Relaxed crystal structures

MgAuAl (F-43m), relaxed in PBE:
{"group": "F-43m", "cell": {"a": 6.244}, "sites": [["Mg", "4b", 0.5, 0.5, 0.5], ["Au", "4c", 0.25, 0.25, 0.25], ["Al", "4a", 0, 0, 0]]}
